Relaxed structures from a DFT study of BCl3 adsorbed on hydroxylated bixbyite In2O3(111), with 3.4 bridging OH per nm²

They can include metastable forms and reference structures, such as a clean host or a free molecule. Learned potentials proposed many of the starting structures, and made any amorphous part.

A slab (BCl3H12In48O78), relaxed in r2SCAN+rVV10 with the first 49 atoms held:
142
Lattice="14.3236 0 0 -7.1618 12.4046 0 0 0 32" pbc="T T F"
H 4.276 0.312 5.001
H 11.913 3.546 5
H 5.291 8.563 5
H 0.086 6.326 5.257
H -1.729 9.163 5.256
H 1.632 9.319 5.257
O 4.125 0.157 5.938
O 12.12 3.493 5.937
O 5.232 8.755 5.94
O -0.043 6.332 6.211
O 1.694 9.202 6.211
O -1.659 9.272 6.21
O 3.449 5.996 6.622
O -3.696 6.417 6.621
O 0.241 12.394 6.621
O 8.838 3.029 6.812
O 5.363 3.233 6.812
O 7.277 6.14 6.812
O 10.528 0.131 6.859
O 2.008 3.218 6.858
O 8.942 9.053 6.859
In -1.904 5.331 7.169
In 3.492 8.091 7.17
In -1.595 11.385 7.169
In 3.666 1.933 7.328
In 7.031 1.986 7.265
In 10.812 2.209 7.328
In 9.084 5.096 7.264
In 5.364 5.319 7.264
In 7 8.26 7.328
In -0.003 8.269 7.389
In 1.7 5.216 7.525
In -3.497 8.32 7.525
In 1.79 11.269 7.525
In 0.347 2.245 7.673
In -5.394 10.978 7.673
In 5.04 11.583 7.672
O 1.87 0.644 7.817
O 12.826 1.298 7.816
O 6.782 10.46 7.818
O -0.257 4.351 8.133
O 3.517 10.007 8.134
O -3.268 10.448 8.133
O 5.279 0.783 8.196
O 11.002 4.181 8.196
O 5.197 7.437 8.195
O -1.653 7.294 8.305
O 1.667 7.327 8.305
O -0.021 10.185 8.306
O 7.331 2.226 9.338
O 5.446 4.94 9.322
O 8.715 5.193 9.327
O 10.544 1.847 9.54
O 3.475 2.336 9.521
O 7.448 8.211 9.514
O 1.942 4.877 9.683
O -3.91 8.281 9.682
O 1.963 11.653 9.708
O -5.558 11.141 9.843
O 0.281 2.013 9.851
O 5.261 11.646 9.854
In 2.057 0.87 10.169
In 5.43 1.274 10.21
In 12.525 1.339 10.177
In 10.498 4.043 10.212
In 5.558 7.059 10.201
In 6.889 10.177 10.161
In 0.002 4.136 10.3
In -3.585 10.332 10.31
In 3.57 10.318 10.302
In 7.157 4.123 10.361
In 8.899 6.982 10.446
In -2.06 7.396 10.445
In 8.778 1.202 10.524
In 3.815 4.209 10.458
In 1.787 6.92 10.451
In 0.269 10.485 10.461
O -0.295 6.247 10.757
O 1.885 9.014 10.764
O -1.61 9.536 10.767
O 5.192 9.026 10.936
O -1.93 3.373 10.957
O -3.253 12.384 10.954
O 10.834 5.935 11.101
O 3.76 6.411 11.131
O 6.922 0.067 11.169
O 5.585 3.043 11.36
O 8.881 3.33 11.41
O 6.992 6.026 11.362
O 1.623 0.962 12.304
O 7.181 10.47 12.289
O 12.571 0.957 12.362
O 9.016 7.49 12.441
O 0.303 3.952 12.469
O 3.314 4.056 12.461
O -3.892 10.193 12.481
O 3.58 10.627 12.46
O 9.207 0.957 12.579
O 1.482 6.973 12.799
O -1.867 7.615 12.791
O 0.353 10.191 12.777
In -0.353 6.033 12.932
In 2.092 9.073 12.954
In -1.784 9.676 12.952
In -1.592 3.043 13.098
In 5.361 9.373 13.1
In -3.691 12.324 13.116
In 7.14 12.381 13.203
In 3.49 6.04 13.329
In 10.641 6.347 13.294
In 5.181 3.155 13.433
In 7.269 6.284 13.434
In 0.154 12.384 13.352
In 10.829 0.048 13.527
In 1.888 2.915 13.479
In 8.827 2.973 13.507
In 8.745 9.289 13.46
O -2.032 5.024 13.654
O 6.954 2.071 13.842
O 8.952 5.054 13.842
O 3.774 8.125 13.765
O -1.8 11.589 13.778
O 5.463 5.221 13.87
O 3.646 1.813 14.041
O 6.912 8.281 14.03
O 11 2.249 14.289
O 5.479 11.348 14.325
O 0.015 1.928 14.38
O -5.517 11.393 14.393
O 2.179 4.769 14.688
O -4.108 8.11 14.671
O 1.881 11.756 14.651
H -0.226 2.016 15.314
H 5.471 11.371 15.291
H -5.463 11.511 15.348
H 2.284 4.774 15.644
H -4.2 7.97 15.618
H 1.884 11.979 15.588
B 10.982 2.351 15.699
Cl 9.207 2.777 16.236
Cl 12.203 3.537 16.425
Cl 11.359 0.637 16.526

A slab (BCl3H12In48O78), relaxed in r2SCAN+rVV10 with the first 49 atoms held:
142
Lattice="14.3236 0 0 -7.1618 12.4046 0 0 0 32" pbc="T T F"
H 4.276 0.312 5.001
H 11.913 3.546 5
H 5.291 8.563 5
H 0.086 6.326 5.257
H -1.729 9.163 5.256
H 1.632 9.319 5.257
O 4.125 0.157 5.938
O 12.12 3.493 5.937
O 5.232 8.755 5.94
O -0.043 6.332 6.211
O 1.694 9.202 6.211
O -1.659 9.272 6.21
O 3.449 5.996 6.622
O -3.696 6.417 6.621
O 0.241 12.394 6.621
O 8.838 3.029 6.812
O 5.363 3.233 6.812
O 7.277 6.14 6.812
O 10.528 0.131 6.859
O 2.008 3.218 6.858
O 8.942 9.053 6.859
In -1.904 5.331 7.169
In 3.492 8.091 7.17
In -1.595 11.385 7.169
In 3.666 1.933 7.328
In 7.031 1.986 7.265
In 10.812 2.209 7.328
In 9.084 5.096 7.264
In 5.364 5.319 7.264
In 7 8.26 7.328
In -0.003 8.269 7.389
In 1.7 5.216 7.525
In -3.497 8.32 7.525
In 1.79 11.269 7.525
In 0.347 2.245 7.673
In -5.394 10.978 7.673
In 5.04 11.583 7.672
O 1.87 0.644 7.817
O 12.826 1.298 7.816
O 6.782 10.46 7.818
O -0.257 4.351 8.133
O 3.517 10.007 8.134
O -3.268 10.448 8.133
O 5.279 0.783 8.196
O 11.002 4.181 8.196
O 5.197 7.437 8.195
O -1.653 7.294 8.305
O 1.667 7.327 8.305
O -0.021 10.185 8.306
O 7.303 2.235 9.332
O 5.441 4.945 9.327
O 8.707 5.206 9.32
O 10.552 1.839 9.514
O 3.481 2.334 9.53
O 7.453 8.213 9.515
O 1.944 4.885 9.686
O -3.9 8.284 9.698
O 1.938 11.653 9.689
O 0.292 2.019 9.84
O 5.26 11.646 9.843
O -5.537 11.13 9.856
In 2.055 0.869 10.156
In 5.413 1.286 10.213
In 12.537 1.346 10.157
In 10.501 4.042 10.201
In 5.56 7.066 10.204
In 6.889 10.178 10.161
In 0.004 4.136 10.308
In -3.557 10.326 10.326
In 3.565 10.332 10.307
In 7.156 4.136 10.364
In 8.763 1.208 10.455
In 3.811 4.221 10.466
In 1.779 6.94 10.463
In 8.9 6.982 10.457
In -2.062 7.366 10.455
In 0.25 10.504 10.458
O -0.284 6.24 10.766
O 1.865 9.044 10.797
O -1.599 9.523 10.798
O -1.932 3.381 10.942
O 5.19 9.031 10.927
O -3.258 12.379 10.983
O 10.818 5.915 11.118
O 3.754 6.431 11.134
O 6.854 0.059 11.196
O 5.588 3.053 11.366
O 8.883 3.32 11.36
O 6.994 6.033 11.373
O 12.652 0.941 12.297
O 1.62 0.99 12.287
O 7.194 10.472 12.285
O 9.195 0.855 12.442
O 9.026 7.503 12.448
O 0.27 3.941 12.479
O 3.322 4.082 12.47
O 3.618 10.659 12.456
O -3.769 10.218 12.571
O -1.884 7.546 12.737
O 1.469 7.016 12.815
O 0.312 10.261 12.803
In -0.341 6.013 12.959
In 2.088 9.137 12.984
In -1.734 9.586 13.001
In -1.686 3.052 13.11
In 5.357 9.399 13.088
In -3.775 12.344 13.104
In 7.142 12.393 13.193
In 7.45 0.028 13.344
In 3.488 6.069 13.331
In 10.645 6.327 13.328
In 10.889 0.168 13.448
In 8.994 2.965 13.437
In 5.242 3.168 13.437
In 1.889 2.939 13.463
In 7.281 6.29 13.451
In 8.756 9.284 13.485
O 7.078 2.115 13.828
O -2.003 5.037 13.778
O 3.765 8.157 13.771
O 8.953 5.043 13.857
O 5.465 5.234 13.88
O 3.685 1.816 13.987
O 10.906 2.26 14.042
O 6.897 8.295 14.015
O -1.795 11.681 14.061
O -5.56 11.388 14.331
O 0.036 1.936 14.39
O 5.475 11.439 14.382
O 2.046 11.736 14.59
O 2.163 4.786 14.684
O -4.235 8.017 14.698
H -0.094 1.937 15.345
H 5.546 11.317 15.334
H -5.299 11.497 15.257
B -1.751 11.415 15.437
H -3.729 8.29 15.469
H 1.899 11.8 15.538
H 2.267 4.795 15.639
Cl -1.275 9.433 15.582
Cl -3.345 11.561 16.394
Cl -0.453 12.34 16.363

A slab (BCl3H12In48O78), relaxed in r2SCAN+rVV10 with the first 49 atoms held:
142
Lattice="14.3236 0 0 -7.1618 12.4046 0 0 0 32" pbc="T T F"
H 4.276 0.312 5.001
H 11.913 3.546 5
H 5.291 8.563 5
H 0.086 6.326 5.257
H -1.729 9.163 5.256
H 1.632 9.319 5.257
O 4.125 0.157 5.938
O 12.12 3.493 5.937
O 5.232 8.755 5.94
O -0.043 6.332 6.211
O 1.694 9.202 6.211
O -1.659 9.272 6.21
O 3.449 5.996 6.622
O -3.696 6.417 6.621
O 0.241 12.394 6.621
O 8.838 3.029 6.812
O 5.363 3.233 6.812
O 7.277 6.14 6.812
O 10.528 0.131 6.859
O 2.008 3.218 6.858
O 8.942 9.053 6.859
In -1.904 5.331 7.169
In 3.492 8.091 7.17
In -1.595 11.385 7.169
In 3.666 1.933 7.328
In 7.031 1.986 7.265
In 10.812 2.209 7.328
In 9.084 5.096 7.264
In 5.364 5.319 7.264
In 7 8.26 7.328
In -0.003 8.269 7.389
In 1.7 5.216 7.525
In -3.497 8.32 7.525
In 1.79 11.269 7.525
In 0.347 2.245 7.673
In -5.394 10.978 7.673
In 5.04 11.583 7.672
O 1.87 0.644 7.817
O 12.826 1.298 7.816
O 6.782 10.46 7.818
O -0.257 4.351 8.133
O 3.517 10.007 8.134
O -3.268 10.448 8.133
O 5.279 0.783 8.196
O 11.002 4.181 8.196
O 5.197 7.437 8.195
O -1.653 7.294 8.305
O 1.667 7.327 8.305
O -0.021 10.185 8.306
O 5.454 4.928 9.337
O 8.714 5.177 9.334
O 7.311 2.235 9.354
O 3.501 2.351 9.533
O 7.452 8.213 9.514
O 10.529 1.839 9.557
O 1.941 4.89 9.684
O -3.912 8.269 9.678
O 1.951 11.659 9.706
O 0.297 2.028 9.837
O -5.564 11.14 9.838
O 5.263 11.645 9.832
In 2.06 0.876 10.152
In 5.427 1.282 10.223
In 12.539 1.343 10.155
In 10.492 4.033 10.21
In 5.566 7.069 10.204
In 6.887 10.182 10.158
In 0.004 4.146 10.301
In -3.59 10.327 10.296
In 3.574 10.331 10.296
In 7.159 4.12 10.402
In -2.064 7.381 10.443
In 8.745 1.194 10.541
In 3.813 4.228 10.457
In 1.78 6.944 10.455
In 8.901 6.975 10.451
In 0.257 10.478 10.45
O -0.288 6.255 10.771
O 1.889 9.038 10.782
O -1.618 9.522 10.755
O -1.925 3.387 10.928
O 5.198 9.034 10.938
O -3.264 12.381 10.919
O 10.833 5.921 11.117
O 3.755 6.439 11.116
O 6.891 0.038 11.175
O 8.89 3.315 11.436
O 7.011 6.039 11.358
O 5.633 3.014 11.465
O 12.662 0.922 12.277
O 1.636 0.98 12.281
O 7.184 10.483 12.294
O 3.288 4.1 12.445
O 9.025 7.502 12.449
O 3.617 10.696 12.428
O 0.276 3.957 12.476
O -3.912 10.201 12.454
O 9.031 0.911 12.622
O 1.484 7.009 12.815
O -1.876 7.603 12.774
O 0.322 10.135 12.793
In -1.83 9.654 12.933
In -0.342 6.04 12.952
In 2.119 9.144 12.983
In -1.647 3.052 13.08
In 5.368 9.429 13.095
In -3.692 12.344 13.073
In 7.163 12.398 13.191
In 3.466 6.107 13.311
In -3.666 6.36 13.309
In 10.852 0.165 13.449
In 7.285 6.322 13.431
In 0.19 12.233 13.385
In 1.873 2.928 13.456
In 9.079 3.006 13.529
In 5.096 3.274 13.492
In 8.746 9.307 13.456
O -1.813 11.586 13.692
O -2.003 5.053 13.752
O 5.438 5.334 13.794
O 3.783 8.188 13.772
O 8.966 5.09 13.861
O 3.641 1.829 13.995
O 10.986 2.24 14.003
O 6.915 8.322 14.038
O 6.988 2.175 14.134
O 0.034 1.936 14.385
O -5.493 11.418 14.383
O 5.473 11.45 14.381
O 2.061 11.569 14.595
O 2.207 4.774 14.691
O -4.07 8.168 14.66
H -0.119 1.956 15.336
H 5.52 11.317 15.334
H -5.406 11.547 15.334
H 1.929 11.725 15.537
B 6.979 2.122 15.551
H 2.388 4.743 15.635
H -4.139 8.057 15.613
Cl 6.702 0.371 16.201
Cl 8.682 2.679 16.21
Cl 5.656 3.246 16.276

A slab (BCl3H12In48O78), relaxed in r2SCAN+rVV10 with the first 49 atoms held:
142
Lattice="14.3236 0 0 -7.1618 12.4046 0 0 0 32" pbc="T T F"
H 4.276 0.312 5.001
H 11.913 3.546 5
H 5.291 8.563 5
H 0.086 6.326 5.257
H -1.729 9.163 5.256
H 1.632 9.319 5.257
O 4.125 0.157 5.938
O 12.12 3.493 5.937
O 5.232 8.755 5.94
O -0.043 6.332 6.211
O 1.694 9.202 6.211
O -1.659 9.272 6.21
O 3.449 5.996 6.622
O -3.696 6.417 6.621
O 0.241 12.394 6.621
O 8.838 3.029 6.812
O 5.363 3.233 6.812
O 7.277 6.14 6.812
O 10.528 0.131 6.859
O 2.008 3.218 6.858
O 8.942 9.053 6.859
In -1.904 5.331 7.169
In 3.492 8.091 7.17
In -1.595 11.385 7.169
In 3.666 1.933 7.328
In 7.031 1.986 7.265
In 10.812 2.209 7.328
In 9.084 5.096 7.264
In 5.364 5.319 7.264
In 7 8.26 7.328
In -0.003 8.269 7.389
In 1.7 5.216 7.525
In -3.497 8.32 7.525
In 1.79 11.269 7.525
In 0.347 2.245 7.673
In -5.394 10.978 7.673
In 5.04 11.583 7.672
O 1.87 0.644 7.817
O 12.826 1.298 7.816
O 6.782 10.46 7.818
O -0.257 4.351 8.133
O 3.517 10.007 8.134
O -3.268 10.448 8.133
O 5.279 0.783 8.196
O 11.002 4.181 8.196
O 5.197 7.437 8.195
O -1.653 7.294 8.305
O 1.667 7.327 8.305
O -0.021 10.185 8.306
O 7.333 2.229 9.335
O 5.463 4.941 9.321
O 8.726 5.182 9.339
O 3.476 2.353 9.516
O 7.452 8.208 9.525
O 10.544 1.828 9.553
O 1.943 4.89 9.684
O -3.91 8.265 9.684
O 1.957 11.648 9.716
O 0.302 2.029 9.838
O -5.562 11.142 9.84
O 5.254 11.647 9.848
In 12.554 1.352 10.137
In 2.061 0.873 10.154
In 5.398 1.308 10.188
In 10.498 4.027 10.21
In 5.573 7.067 10.205
In 6.887 10.182 10.163
In 0.01 4.152 10.305
In -3.586 10.327 10.302
In 3.569 10.325 10.327
In 7.165 4.114 10.369
In 8.763 1.179 10.54
In 3.819 4.232 10.453
In 1.793 6.94 10.462
In 8.905 6.972 10.463
In -2.061 7.382 10.453
In 0.268 10.479 10.467
O -0.286 6.258 10.773
O 1.897 9.031 10.805
O -1.614 9.529 10.758
O -1.919 3.39 10.926
O 5.197 9.043 10.94
O -3.262 12.385 10.94
O 6.859 0.08 11.106
O 10.841 5.909 11.131
O 3.771 6.417 11.108
O 5.585 3.052 11.366
O 8.893 3.251 11.401
O 7.004 6.016 11.374
O 1.653 0.992 12.292
O 12.712 0.951 12.268
O 7.202 10.473 12.296
O 0.283 3.96 12.477
O 3.321 4.086 12.457
O 9.031 7.461 12.466
O -3.899 10.182 12.455
O 3.603 10.676 12.526
O 9.081 0.729 12.648
O 0.332 10.271 12.748
O 1.496 6.995 12.798
O -1.864 7.616 12.781
In -1.792 9.672 12.938
In -0.329 6.05 12.96
In 2.076 9.101 13.024
In -1.652 3.087 13.082
In 5.381 9.402 13.106
In -3.721 12.34 13.093
In -7.122 12.394 13.201
In 7.142 0.063 13.251
In 3.507 6.067 13.317
In 10.663 6.334 13.328
In 10.979 0.213 13.366
In 5.202 3.199 13.441
In 1.897 2.947 13.472
In 8.954 2.944 13.49
In 7.289 6.281 13.452
In 8.761 9.279 13.456
O 3.825 8.124 13.697
O 7.01 2.155 13.843
O -1.982 5.069 13.779
O -1.887 11.58 13.807
O 10.925 2.285 13.941
O 8.965 5.034 13.89
O 5.471 5.25 13.885
O 3.671 1.839 14.024
O 6.935 8.295 14.038
O 0.04 1.946 14.387
O -5.468 11.407 14.391
O 5.546 11.463 14.352
O 2.181 4.795 14.683
O -4.077 8.132 14.678
H -0.103 1.96 15.34
H 5.505 11.38 15.312
H -5.396 11.535 15.343
O 0.281 11.858 15.425
H 2.287 4.813 15.638
H -4.157 8.017 15.629
H -0.636 11.589 15.593
Cl 1.51 9.358 15.665
Cl 2.891 12.127 15.931
B 1.244 11.201 16.221
Cl 0.856 11.162 17.992
